Relaxed crystal structures

CsSrBr3 (Pnma), relaxed in r2SCAN:
{"group": "Pnma", "cell": {"a": 8.479, "b": 11.828, "c": 8.2}, "sites": [["Cs", "4c", 0.0576, 0.25, 0.4836], ["Sr", "4a", 0, 0, 0], ["Br", "4c", 0.4854, 0.25, 0.5738], ["Br", "8d", 0.2044, 0.5385, 0.7016]]}

RbSrI3 (Pnma), relaxed in r2SCAN:
{"group": "Pnma", "cell": {"a": 9.123, "b": 12.376, "c": 8.445}, "sites": [["Rb", "4c", 0.09, 0.25, 0.4648], ["Sr", "4a", 0, 0, 0], ["I", "4c", 0.4672, 0.25, 0.6196], ["I", "8d", 0.192, 0.5588, 0.6831]]}

RbYbBr3 (Pnma), relaxed in r2SCAN:
{"group": "Pnma", "cell": {"a": 8.068, "b": 11.209, "c": 7.763}, "sites": [["Rb", "4c", 0.0655, 0.25, 0.4801], ["Yb", "4a", 0, 0, 0], ["Br", "4c", 0.4855, 0.25, 0.5815], ["Br", "8d", 0.202, 0.5415, 0.6986]]}

RbCaI3 (Pnma), relaxed in r2SCAN:
{"group": "Pnma", "cell": {"a": 8.771, "b": 12.048, "c": 8.286}, "sites": [["Rb", "4c", 0.0822, 0.25, 0.4703], ["Ca", "4a", 0, 0, 0], ["I", "4c", 0.4835, 0.25, 0.5971], ["I", "8d", 0.1959, 0.5475, 0.6903]]}

NaIO3 (Pnma), relaxed in r2SCAN:
{"group": "Pnma", "cell": {"a": 6.402, "b": 8.063, "c": 5.726}, "sites": [["I", "4c", 0.0108, 0.25, 0.4887], ["Na", "4a", 0, 0, 0], ["O", "4c", 0.0937, 0.25, 0.7904], ["O", "8d", 0.1653, 0.0823, 0.3643]]}

RbCaI3 (Pnma), relaxed in r2SCAN:
{"group": "Pnma", "cell": {"a": 10.56, "b": 4.673, "c": 17.256}, "sites": [["Rb", "4c", 0.4332, 0.25, 0.6776], ["Ca", "4c", 0.1675, 0.25, 0.4453], ["I", "4c", 0.1644, 0.25, 0.0112], ["I", "4c", 0.2914, 0.25, 0.2854], ["I", "4c", 0.0203, 0.25, 0.6055]]}

RbCaI3 (Cmcm), relaxed in r2SCAN:
{"group": "Cmcm", "cell": {"a": 4.626, "b": 15.52, "c": 11.834}, "sites": [["Rb", "4c", 0, 0.2531, 0.25], ["Ca", "4a", 0, 0, 0], ["I", "4c", 0, 0.9367, 0.25], ["I", "8f", 0, 0.634, 0.0508]]}
